Relaxed structures from a DFT study of an O vacancy near the interface of SiO2 on Si0.75Ge0.25(001) strained to Si

They can include metastable forms and reference structures, such as a clean host or a free molecule. Learned potentials proposed many of the starting structures, and made any amorphous part.

A reaction's end (Ge20H8O68Si113), relaxed in r2SCAN:
209
Lattice="10.8886 0 0 0 10.8886 0 0.5327 0.1803 30.2467" pbc="T T T"
O 2.807 8.214 0.159
O 8.321 2.724 0.25
Si 4.396 4.125 0.636
Si 1.653 7.114 0.6
Si 3.926 9.337 0.638
Si 1.275 1.298 0.714
Si 9.138 9.12 0.749
Si 7.243 1.58 0.765
Si 9.436 3.795 0.837
Si 7.444 7.397 0.761
Si 2.808 5.429 1.849
Si 5.574 8.222 1.948
Si 2.817 0.058 1.978
Si 8.312 5.541 1.966
Si 0.089 8.217 1.969
Si 5.674 2.783 2.056
Si 8.285 10.866 2.098
Si 0.038 2.625 2.182
Si 4.207 1.421 3.332
Si 1.494 4.089 3.322
Si 4.196 6.793 3.263
Si 1.46 9.571 3.347
Si 6.99 4.169 3.398
Si 9.69 6.823 3.377
Si 6.845 9.57 3.413
Si 9.604 1.296 3.524
Si 2.868 2.78 4.717
Ge 5.526 5.465 4.747
Si 2.861 8.192 4.657
Si 8.29 8.204 4.714
Ge 5.501 0.042 4.795
Si 8.301 2.776 4.784
Ge 0.13 5.431 4.762
Ge 0.117 10.839 4.845
Ge 1.522 6.857 6.133
Si 4.144 9.521 6.145
Ge 1.511 1.415 6.156
Ge 6.921 1.432 6.183
Si 4.183 4.1 6.163
Si 9.652 4.08 6.183
Ge 6.936 6.859 6.15
Si 9.602 9.495 6.195
Si 8.294 5.45 7.529
Si 2.855 5.471 7.54
Si 5.534 8.215 7.531
Si 10.995 8.176 7.542
Si 2.837 10.896 7.54
Si 8.286 10.905 7.548
Si 11.005 2.746 7.561
Si 5.54 2.78 7.56
Si 4.176 1.404 8.884
Si 9.628 1.389 8.921
Si 1.502 4.093 8.895
Si 6.942 4.105 8.914
Si 9.638 6.814 8.891
Si 4.188 6.854 8.909
Si 1.469 9.54 8.899
Si 6.907 9.557 8.897
Si 8.278 8.185 10.23
Si 2.87 2.769 10.278
Si 8.29 2.756 10.305
Ge 10.99 5.421 10.276
Ge 5.55 5.463 10.292
Si 2.846 8.228 10.284
Ge 5.525 10.935 10.278
Ge 10.987 10.89 10.308
Si 9.578 9.505 11.649
Ge 1.526 1.408 11.696
Ge 6.88 1.435 11.732
Si 4.21 4.088 11.708
Si 9.65 4.072 11.711
Ge 1.503 6.814 11.668
Ge 6.941 6.858 11.7
Si 4.169 9.597 11.693
Si 10.925 8.133 12.99
Si 5.547 8.274 13.033
Si 8.219 10.847 13.02
Si 11.038 2.749 13.085
Si 8.28 5.419 13.065
Si 2.903 5.464 13.071
Si 2.88 10.957 13.137
Si 5.517 2.802 13.193
Si 9.59 1.325 14.289
Si 1.425 9.486 14.263
Si 1.566 4.106 14.437
Si 9.581 6.808 14.41
Si 4.229 6.927 14.39
Si 6.945 4.157 14.538
Si 6.868 9.565 14.483
Si 4.174 1.46 14.63
Si 10.919 10.768 15.561
Ge 10.988 5.449 15.732
Si 2.77 8.232 15.683
Si 8.324 2.65 15.762
Si 8.263 8.177 15.783
Ge 5.705 5.78 15.863
Si 3.013 3.041 16.03
Ge 5.589 10.967 16.001
O 1.074 0.885 16.333
Si 10.063 3.647 16.951
Si 1.664 6.653 16.991
Si 9.503 9.654 17.032
Si 3.968 9.603 17.13
Si 4.518 4.349 17.216
H 2.709 5.634 17.222
Si 7.405 1.091 17.29
Si 0.766 2.021 17.448
O 2.258 2.67 17.494
Ge 6.976 7.125 17.514
O 8.449 10.769 17.598
O 5.777 3.408 17.72
H 3.055 10.493 17.903
H 9.714 4.058 18.32
O 10.099 8.905 18.362
H 3.947 4.852 18.487
O 1.162 7.138 18.472
Si 5.382 8.528 18.609
O 11.128 1.246 18.768
O 7.273 1.766 18.791
Si 6.63 3.226 19.076
O 9.638 6.411 19.247
Si 10.698 7.644 19.186
O 7.721 4.409 19.291
Si 8.067 6 19.417
O 5.996 9.821 19.444
O 4.769 7.518 19.762
Si 10.884 1.267 20.362
O 5.678 3.233 20.366
O 11.108 8.154 20.662
O 9.31 1.196 20.765
O 4.685 0.838 20.871
O 0.622 2.646 20.891
Si 5.647 10.43 20.91
O 7.731 6.402 20.967
O 0.691 10.811 20.966
O 3.203 2.97 21.198
Si 4.69 2.393 21.327
Si 4.55 7.706 21.363
O 1.571 4.999 21.619
Si 10.941 9.46 21.6
O 7.02 10.894 21.605
O 3.028 7.292 21.709
O 4.875 9.256 21.731
Si 1.746 3.377 21.778
O 9.345 9.688 21.807
Si 8.585 0.228 21.852
O 5.516 6.749 22.228
Si 7.011 6.169 22.404
Si 2.315 6.103 22.54
O 5.257 2.567 22.835
O 6.985 4.597 22.82
O 0.767 9.205 23.018
O 8.768 0.885 23.308
O 1.5 2.856 23.284
O 3.457 5.268 23.328
O 7.711 6.995 23.608
Si 6.205 3.512 23.748
O 1.331 6.728 23.652
H 1.947 3.271 24.03
Si 0.658 8.097 24.184
O 10.018 7.774 24.51
O 7.203 2.56 24.585
Si 8.078 1.206 24.723
O 5.316 4.322 24.836
Si 3.916 5.117 24.86
Si 8.579 7.246 24.95
O 7.151 10.826 25.166
O 2.736 4.22 25.53
O 1.369 8.649 25.507
O 4.069 6.562 25.553
O 9.285 1.467 25.765
O 8.713 5.838 25.757
O 7.947 8.391 25.915
O 5.423 8.839 25.95
H 2.846 10.613 26.119
Si 6.863 9.573 26.162
O 0.744 2.71 26.379
Si 4.537 7.663 26.649
Si 2.146 9.45 26.674
Si 2.021 3.588 26.836
Si 10.143 2.258 26.874
O 9.354 3.636 27.227
Si 8.963 5.214 27.232
O 3.236 8.391 27.285
O 3.106 2.643 27.568
O 5.282 4.177 27.644
O 6.905 10.194 27.664
O 1.615 4.807 27.807
O 5.4 6.854 27.766
O 1.087 9.969 27.787
O 10.174 6.06 27.93
O 5.361 1.471 27.967
O 10.35 1.21 28.101
O 7.598 5.379 28.072
Si 4.558 2.845 28.245
Si 6.014 5.465 28.334
Si 6.139 0.259 28.725
Si 0.573 5.557 28.786
Si 11.019 10.789 28.802
O 9.907 9.774 29.416
O 1.378 6.758 29.51
O 5.082 10.23 29.544
H 7.69 7.348 29.573
O 7.209 0.963 29.703
O 4.408 3.141 29.832
O 10.91 4.481 29.85
O 5.753 5.384 29.939
H 2.333 2.432 29.981
O 0.959 0.365 30.106

A reaction's end (Ge20H8O68Si113), relaxed in r2SCAN:
209
Lattice="10.8886 0 0 0 10.8886 0 0.5327 0.1803 30.2467" pbc="T T T"
O 2.818 8.213 0.144
O 8.332 2.722 0.245
Si 4.423 4.12 0.643
Si 1.662 7.114 0.588
Si 3.941 9.334 0.62
Si 1.291 1.305 0.717
Si 9.155 9.117 0.746
Si 7.259 1.575 0.763
Si 9.446 3.794 0.83
Si 7.462 7.394 0.755
Si 2.822 5.428 1.836
Si 5.587 8.221 1.933
Si 2.835 0.055 1.967
Si 8.328 5.54 1.964
Si 0.106 8.216 1.966
Si 5.696 2.779 2.062
Si 8.303 10.863 2.094
Si 0.051 2.63 2.178
Si 4.21 6.793 3.25
Si 4.221 1.418 3.326
Si 1.508 4.091 3.314
Si 1.478 9.57 3.341
Si 7.009 4.168 3.399
Si 9.707 6.821 3.374
Si 6.857 9.567 3.402
Si 9.62 1.296 3.517
Si 2.878 8.187 4.649
Si 2.881 2.779 4.706
Ge 5.538 5.466 4.738
Si 8.302 8.205 4.705
Ge 5.516 0.037 4.787
Si 8.319 2.773 4.78
Ge 0.148 5.428 4.758
Ge 0.131 10.839 4.838
Ge 1.524 1.416 6.147
Ge 1.543 6.852 6.127
Ge 6.948 6.859 6.141
Si 4.16 9.517 6.136
Ge 6.935 1.428 6.174
Si 4.192 4.101 6.152
Si 9.669 4.077 6.177
Si 9.613 9.497 6.186
Si 5.549 2.778 7.542
Si 8.307 5.449 7.515
Si 2.872 5.466 7.544
Si 5.548 8.213 7.526
Si 11.008 8.172 7.524
Si 2.849 10.892 7.525
Si 8.296 10.905 7.546
Si 11.02 2.744 7.557
Si 4.186 1.403 8.863
Si 9.641 1.391 8.917
Si 1.513 4.088 8.898
Si 6.949 4.104 8.892
Si 9.654 6.812 8.874
Si 4.209 6.854 8.912
Si 1.479 9.533 8.879
Si 6.917 9.555 8.896
Si 8.3 8.18 10.217
Si 2.882 2.752 10.27
Si 8.296 2.769 10.287
Ge 10.998 5.426 10.271
Ge 5.578 5.458 10.289
Si 2.85 8.228 10.274
Ge 5.524 10.938 10.265
Ge 10.998 10.874 10.29
Si 9.597 9.492 11.644
Ge 1.535 1.378 11.68
Ge 6.89 1.441 11.702
Si 4.22 4.086 11.687
Si 9.642 4.09 11.703
Ge 1.509 6.818 11.668
Ge 6.985 6.848 11.697
Si 4.16 9.606 11.682
Si 11.025 2.73 13.023
Si 10.938 8.129 13.012
Si 5.561 8.27 12.97
Si 8.226 10.847 12.982
Si 2.908 5.451 13.051
Si 8.33 5.45 13.123
Si 5.534 2.806 13.164
Si 2.857 10.929 13.165
Si 9.606 1.313 14.248
Si 4.267 6.925 14.329
Si 1.416 9.44 14.343
Si 1.537 4.063 14.369
Si 6.873 9.553 14.415
Si 6.956 4.15 14.529
Si 9.655 6.83 14.514
Si 4.182 1.47 14.589
Si 10.892 10.783 15.593
Si 8.37 2.661 15.71
Si 2.805 8.13 15.711
Ge 11.12 5.419 15.803
Ge 5.728 5.787 15.833
Si 8.262 8.254 15.798
Si 3.001 3.057 15.948
Ge 5.577 10.933 15.903
O 1.069 0.904 16.327
Si 10.075 3.641 16.977
Si 4.03 4.81 17.063
Si 1.975 6.418 17.109
Si 3.95 9.618 17.083
Si 9.423 9.774 17.096
Si 7.288 1.174 17.165
O 2.313 2.665 17.449
Si 0.808 2.036 17.457
Ge 6.929 7.209 17.484
O 8.37 10.921 17.696
H 3.01 10.536 17.785
H 9.632 4.008 18.334
O 4.893 4.133 18.312
O 10.114 8.911 18.321
O 6.676 2.087 18.382
O 1.203 7.046 18.441
Si 5.325 8.577 18.606
O 11.213 1.272 18.798
Si 6.193 3.495 19.04
O 7.465 4.517 19.1
O 9.603 6.398 19.125
Si 10.711 7.601 19.096
Si 8.011 6.046 19.34
O 5.935 9.849 19.47
H 3.204 4.914 19.713
H 2.724 5.477 19.691
O 4.707 7.539 19.735
Si 10.893 1.221 20.376
O 5.717 3.187 20.541
O 11.089 8.093 20.592
O 9.296 1.122 20.704
O 7.78 6.345 20.936
O 0.681 10.742 20.94
O 4.655 0.805 21.001
O 0.599 2.57 21.013
Si 5.616 10.401 20.966
O 3.187 2.932 21.305
Si 4.531 7.656 21.35
Si 4.678 2.361 21.453
Si 10.931 9.382 21.556
O 7.017 10.842 21.62
O 3.024 7.201 21.724
Si 8.588 0.177 21.831
O 1.506 4.915 21.812
O 4.862 9.196 21.761
O 9.341 9.631 21.791
Si 1.724 3.294 21.908
O 5.539 6.687 22.151
Si 7.037 6.129 22.369
Si 2.338 6.041 22.625
O 7.008 4.568 22.823
O 5.24 2.54 22.962
O 0.777 9.113 22.96
O 8.797 0.859 23.275
O 1.521 2.725 23.403
O 3.523 5.225 23.364
O 7.72 6.978 23.572
Si 6.248 3.502 23.791
O 1.419 6.71 23.766
H 1.98 3.15 24.135
Si 0.677 8.079 24.193
O 10.036 7.731 24.49
O 7.276 2.554 24.595
Si 8.133 1.185 24.704
O 5.4 4.338 24.892
Si 3.978 5.096 24.901
Si 8.586 7.221 24.92
O 7.196 10.814 25.154
O 1.342 8.725 25.496
O 2.802 4.192 25.569
O 4.103 6.556 25.566
O 9.354 1.437 25.733
O 8.71 5.815 25.731
O 7.96 8.371 25.886
O 5.443 8.844 25.96
H 2.879 10.631 26.13
Si 6.893 9.565 26.152
O 0.775 2.713 26.399
Si 4.554 7.666 26.656
Si 2.16 9.473 26.67
Si 10.169 2.247 26.863
Si 2.055 3.579 26.866
O 9.354 3.615 27.198
Si 8.97 5.196 27.207
O 3.236 8.388 27.262
O 3.121 2.623 27.609
O 5.28 4.18 27.658
O 6.942 10.192 27.653
O 1.649 4.81 27.821
O 5.41 6.861 27.784
O 1.119 9.987 27.8
O 10.19 6.038 27.896
O 5.396 1.47 27.96
O 10.355 1.208 28.099
O 7.609 5.372 28.055
Si 4.583 2.835 28.26
Si 6.028 5.466 28.338
Si 6.167 0.25 28.715
Si 0.582 5.556 28.776
Si 11.033 10.795 28.806
O 9.927 9.77 29.413
O 1.37 6.766 29.504
O 5.101 10.22 29.523
H 7.717 7.339 29.566
O 7.228 0.949 29.706
O 4.45 3.121 29.85
O 10.912 4.482 29.838
O 5.783 5.377 29.945
H 2.354 2.438 29.986
O 0.96 0.38 30.113

A reaction's end (Ge20H8O68Si113), relaxed in r2SCAN:
209
Lattice="10.8886 0 0 0 10.8886 0 0.5327 0.1803 30.2467" pbc="T T T"
O 2.818 8.211 0.142
O 8.331 2.721 0.244
Si 4.421 4.119 0.642
Si 1.661 7.114 0.586
Si 3.941 9.333 0.618
Si 1.292 1.304 0.713
Si 9.155 9.117 0.744
Si 7.259 1.575 0.762
Si 9.446 3.794 0.828
Si 7.462 7.393 0.754
Si 2.821 5.426 1.834
Si 5.587 8.219 1.932
Si 2.835 0.054 1.965
Si 8.328 5.539 1.963
Si 0.106 8.215 1.964
Si 5.696 2.778 2.061
Si 8.302 10.862 2.092
Si 0.05 2.627 2.175
Si 4.209 6.791 3.248
Si 4.22 1.417 3.325
Si 1.507 4.089 3.312
Si 1.477 9.57 3.339
Si 7.008 4.168 3.398
Si 9.706 6.821 3.372
Si 6.857 9.566 3.401
Si 9.618 1.295 3.516
Si 2.877 8.186 4.647
Si 2.88 2.778 4.705
Ge 5.536 5.465 4.738
Si 8.301 8.204 4.704
Ge 5.514 0.036 4.785
Si 8.318 2.772 4.779
Ge 0.147 5.427 4.756
Ge 0.13 10.838 4.836
Ge 1.523 1.415 6.146
Ge 1.541 6.851 6.125
Ge 6.947 6.859 6.139
Si 4.158 9.516 6.134
Ge 6.933 1.427 6.172
Si 4.191 4.099 6.152
Si 9.668 4.077 6.176
Si 9.611 9.496 6.185
Si 5.548 2.776 7.542
Si 8.305 5.448 7.513
Si 2.87 5.465 7.543
Si 5.546 8.212 7.524
Si 11.006 8.17 7.523
Si 2.847 10.89 7.524
Si 8.294 10.904 7.545
Si 11.018 2.743 7.555
Si 4.185 1.401 8.863
Si 9.639 1.39 8.915
Si 1.51 4.087 8.897
Si 6.948 4.104 8.89
Si 9.652 6.81 8.873
Si 4.207 6.854 8.911
Si 1.478 9.532 8.878
Si 6.914 9.554 8.894
Si 8.298 8.179 10.214
Si 2.88 2.751 10.268
Si 8.296 2.77 10.286
Ge 10.995 5.424 10.272
Ge 5.576 5.457 10.287
Si 2.848 8.227 10.274
Ge 5.521 10.935 10.267
Ge 10.996 10.874 10.289
Si 9.596 9.489 11.641
Ge 1.532 1.379 11.678
Ge 6.89 1.44 11.698
Si 4.218 4.085 11.684
Si 9.639 4.09 11.708
Ge 1.508 6.816 11.667
Ge 6.984 6.848 11.695
Si 4.155 9.603 11.686
Si 11.026 2.73 13.026
Si 10.936 8.126 13.01
Si 5.558 8.264 12.971
Si 8.224 10.845 12.976
Si 2.906 5.45 13.051
Si 8.326 5.454 13.127
Si 5.534 2.806 13.158
Si 2.85 10.93 13.165
Si 9.605 1.308 14.244
Si 4.267 6.917 14.333
Si 1.409 9.438 14.344
Si 1.537 4.066 14.374
Si 6.87 9.553 14.409
Si 6.95 4.152 14.528
Si 9.655 6.831 14.519
Si 4.181 1.475 14.58
Si 10.878 10.773 15.598
Si 8.368 2.662 15.695
Si 2.805 8.13 15.706
Ge 11.119 5.418 15.813
Ge 5.718 5.777 15.85
Si 8.258 8.258 15.796
Si 3.012 3.063 15.948
Ge 5.57 10.933 15.891
O 1.06 0.883 16.338
Si 10.072 3.628 16.97
Si 7.268 1.19 17.147
Si 4.014 4.824 17.099
Si 1.964 6.438 17.12
Si 3.948 9.62 17.077
Si 9.398 9.786 17.105
O 2.327 2.633 17.434
Si 0.813 2.027 17.456
Ge 6.929 7.213 17.478
O 8.348 10.941 17.694
H 3.009 10.536 17.781
O 6.629 2.12 18.337
H 9.609 3.985 18.324
O 10.071 8.933 18.347
O 4.84 4.176 18.387
O 1.191 7.112 18.424
Si 5.325 8.579 18.597
O 0.341 1.292 18.817
Si 6.17 3.512 19.044
H 1.635 4.278 19.007
O 7.448 4.529 19.087
O 9.605 6.396 19.111
Si 10.694 7.62 19.096
Si 8.01 6.05 19.333
H 1.085 4.63 19.36
O 5.933 9.848 19.466
O 4.71 7.532 19.72
Si 10.898 1.212 20.391
O 5.752 3.163 20.552
O 11.069 8.082 20.602
O 9.297 1.109 20.701
O 7.792 6.34 20.933
O 0.68 10.723 20.937
O 4.655 0.797 21.009
Si 5.616 10.394 20.965
O 0.596 2.538 21.073
O 3.201 2.934 21.266
Si 4.537 7.647 21.335
Si 4.687 2.356 21.45
Si 10.927 9.373 21.565
O 7.017 10.834 21.619
O 3.03 7.188 21.7
Si 8.587 0.174 21.833
O 1.538 4.905 21.786
O 4.864 9.185 21.754
O 9.339 9.628 21.81
Si 1.753 3.283 21.908
O 5.546 6.679 22.135
Si 7.043 6.125 22.363
Si 2.349 6.035 22.611
O 7.011 4.564 22.82
O 5.228 2.548 22.967
O 0.78 9.106 22.965
O 8.793 0.869 23.271
O 1.595 2.737 23.415
O 3.534 5.229 23.363
O 7.718 6.976 23.57
O 1.42 6.698 23.746
Si 6.246 3.505 23.79
H 2.058 3.178 24.136
Si 0.68 8.063 24.19
O 10.04 7.712 24.487
O 7.271 2.554 24.595
Si 8.132 1.189 24.702
O 5.406 4.347 24.894
Si 3.984 5.103 24.901
Si 8.585 7.217 24.917
O 7.199 10.815 25.152
O 1.346 8.696 25.499
O 2.809 4.198 25.57
O 4.104 6.564 25.565
O 9.356 1.441 25.728
O 8.701 5.812 25.733
O 7.966 8.374 25.88
O 5.448 8.845 25.96
Si 6.898 9.566 26.15
H 2.867 10.622 26.112
O 0.776 2.717 26.396
Si 4.559 7.67 26.657
Si 2.158 9.464 26.665
Si 10.171 2.248 26.86
Si 2.058 3.582 26.863
O 9.354 3.615 27.198
Si 8.969 5.194 27.207
O 3.243 8.393 27.266
O 3.122 2.623 27.606
O 5.282 4.179 27.657
O 6.947 10.192 27.652
O 1.65 4.811 27.819
O 5.414 6.861 27.783
O 1.115 9.982 27.792
O 10.191 6.038 27.892
O 5.396 1.468 27.958
O 10.357 1.206 28.094
O 7.611 5.369 28.061
Si 4.584 2.833 28.258
Si 6.029 5.465 28.339
Si 6.168 0.249 28.713
Si 0.582 5.556 28.774
Si 11.035 10.793 28.8
O 9.928 9.771 29.412
O 1.369 6.767 29.502
O 5.104 10.217 29.521
H 7.716 7.339 29.565
O 7.228 0.949 29.704
O 4.451 3.119 29.848
O 10.911 4.482 29.835
O 5.78 5.377 29.945
H 2.355 2.441 29.986
O 0.967 0.378 30.105

A reaction's end (Ge20H8O68Si113), relaxed in r2SCAN:
209
Lattice="10.8886 0 0 0 10.8886 0 0.5327 0.1803 30.2467" pbc="T T T"
O 2.818 8.212 0.143
O 8.333 2.722 0.245
Si 4.423 4.12 0.643
Si 1.663 7.114 0.587
Si 3.941 9.334 0.619
Si 1.292 1.305 0.716
Si 9.156 9.117 0.745
Si 7.26 1.575 0.763
Si 9.447 3.794 0.829
Si 7.463 7.394 0.755
Si 2.823 5.428 1.836
Si 5.588 8.221 1.932
Si 2.836 0.055 1.966
Si 8.329 5.54 1.964
Si 0.107 8.216 1.965
Si 5.697 2.779 2.061
Si 8.304 10.863 2.093
Si 0.052 2.63 2.178
Si 4.211 6.793 3.249
Si 4.222 1.418 3.325
Si 1.509 4.091 3.314
Si 1.479 9.57 3.34
Si 7.01 4.168 3.399
Si 9.708 6.822 3.373
Si 6.858 9.568 3.401
Si 9.62 1.296 3.517
Si 2.879 8.188 4.648
Si 2.881 2.779 4.706
Ge 5.539 5.466 4.738
Si 8.303 8.205 4.704
Ge 5.516 0.037 4.786
Si 8.32 2.773 4.78
Ge 0.149 5.428 4.757
Ge 0.132 10.839 4.837
Ge 1.525 1.416 6.146
Ge 1.543 6.852 6.126
Ge 6.949 6.86 6.14
Si 4.161 9.517 6.136
Ge 6.935 1.428 6.173
Si 4.193 4.101 6.152
Si 9.67 4.078 6.177
Si 9.614 9.497 6.185
Si 5.55 2.779 7.541
Si 8.308 5.449 7.514
Si 2.873 5.466 7.543
Si 5.549 8.213 7.525
Si 11.009 8.172 7.523
Si 2.85 10.892 7.524
Si 8.297 10.905 7.545
Si 11.021 2.744 7.556
Si 4.187 1.404 8.863
Si 9.642 1.391 8.916
Si 1.514 4.089 8.897
Si 6.95 4.105 8.891
Si 9.655 6.812 8.873
Si 4.21 6.854 8.911
Si 1.48 9.534 8.878
Si 6.918 9.555 8.895
Si 8.3 8.181 10.216
Si 2.883 2.753 10.269
Si 8.297 2.77 10.286
Ge 10.999 5.427 10.27
Ge 5.579 5.458 10.288
Si 2.851 8.228 10.273
Ge 5.525 10.938 10.264
Ge 10.999 10.875 10.29
Si 9.598 9.493 11.643
Ge 1.536 1.379 11.679
Ge 6.891 1.441 11.701
Si 4.221 4.086 11.686
Si 9.643 4.09 11.703
Ge 1.51 6.819 11.667
Ge 6.986 6.848 11.696
Si 4.16 9.607 11.681
Si 11.026 2.73 13.022
Si 10.939 8.13 13.011
Si 5.562 8.27 12.969
Si 8.226 10.848 12.981
Si 2.908 5.452 13.05
Si 8.331 5.451 13.122
Si 5.534 2.806 13.164
Si 2.858 10.93 13.164
Si 9.607 1.313 14.247
Si 4.267 6.925 14.328
Si 1.417 9.441 14.343
Si 1.537 4.064 14.368
Si 6.874 9.554 14.414
Si 6.957 4.151 14.528
Si 9.655 6.831 14.514
Si 4.183 1.471 14.588
Si 10.893 10.783 15.593
Si 8.371 2.662 15.709
Si 2.805 8.131 15.71
Ge 11.121 5.42 15.802
Ge 5.729 5.788 15.831
Si 8.262 8.255 15.797
Si 3.001 3.058 15.947
Ge 5.577 10.934 15.902
O 1.069 0.905 16.328
Si 10.075 3.642 16.976
Si 4.03 4.812 17.061
Si 1.976 6.419 17.107
Si 3.951 9.618 17.082
Si 9.423 9.775 17.096
Si 7.288 1.175 17.164
O 2.314 2.666 17.448
Si 0.809 2.038 17.457
Ge 6.93 7.209 17.482
O 8.37 10.922 17.695
H 3.011 10.536 17.784
H 9.631 4.009 18.333
O 4.893 4.136 18.311
O 10.114 8.912 18.321
O 6.675 2.089 18.38
O 1.203 7.048 18.439
Si 5.325 8.577 18.605
O 11.213 1.275 18.799
Si 6.193 3.497 19.039
O 7.465 4.518 19.1
O 9.604 6.398 19.124
Si 10.712 7.601 19.094
Si 8.011 6.047 19.339
O 5.935 9.849 19.469
H 3.186 4.905 19.7
H 2.707 5.471 19.695
O 4.707 7.538 19.733
Si 10.892 1.222 20.377
O 5.717 3.189 20.54
O 11.09 8.093 20.591
O 9.295 1.121 20.704
O 7.78 6.346 20.935
O 0.68 10.742 20.94
O 4.656 0.807 20.998
O 0.597 2.569 21.016
Si 5.615 10.401 20.964
O 3.186 2.932 21.304
Si 4.53 7.656 21.348
Si 4.678 2.362 21.452
Si 10.931 9.381 21.555
O 7.016 10.841 21.62
O 3.023 7.199 21.721
Si 8.587 0.176 21.83
O 1.505 4.914 21.817
O 4.859 9.197 21.758
O 9.34 9.629 21.789
Si 1.724 3.292 21.91
O 5.54 6.69 22.15
Si 7.037 6.131 22.368
Si 2.339 6.041 22.626
O 7.006 4.569 22.822
O 5.24 2.541 22.961
O 0.776 9.113 22.959
O 8.798 0.857 23.274
O 1.524 2.722 23.405
O 3.526 5.225 23.364
O 7.72 6.979 23.572
Si 6.248 3.503 23.789
O 1.423 6.712 23.768
H 1.984 3.147 24.137
Si 0.678 8.08 24.193
O 10.038 7.727 24.49
O 7.278 2.554 24.591
Si 8.133 1.185 24.702
O 5.401 4.336 24.893
Si 3.979 5.095 24.901
Si 8.586 7.222 24.919
O 7.194 10.815 25.154
O 1.341 8.727 25.496
O 2.802 4.191 25.568
O 4.105 6.555 25.567
O 9.354 1.438 25.732
O 8.707 5.815 25.732
O 7.962 8.374 25.884
O 5.444 8.843 25.959
H 2.881 10.632 26.13
Si 6.893 9.566 26.151
O 0.775 2.713 26.398
Si 4.555 7.667 26.656
Si 2.161 9.474 26.67
Si 10.169 2.247 26.862
Si 2.055 3.58 26.865
O 9.354 3.616 27.197
Si 8.969 5.196 27.207
O 3.236 8.389 27.261
O 3.12 2.623 27.609
O 5.28 4.181 27.658
O 6.942 10.192 27.653
O 1.648 4.811 27.819
O 5.411 6.862 27.785
O 1.121 9.989 27.801
O 10.19 6.039 27.895
O 5.396 1.471 27.96
O 10.355 1.208 28.098
O 7.609 5.371 28.056
Si 4.583 2.835 28.26
Si 6.028 5.466 28.338
Si 6.167 0.251 28.714
Si 0.582 5.556 28.775
Si 11.034 10.796 28.805
O 9.928 9.77 29.412
O 1.37 6.766 29.503
O 5.102 10.22 29.522
H 7.718 7.339 29.565
O 7.229 0.949 29.705
O 4.451 3.121 29.85
O 10.912 4.481 29.837
O 5.782 5.378 29.945
H 2.355 2.438 29.985
O 0.959 0.381 30.114
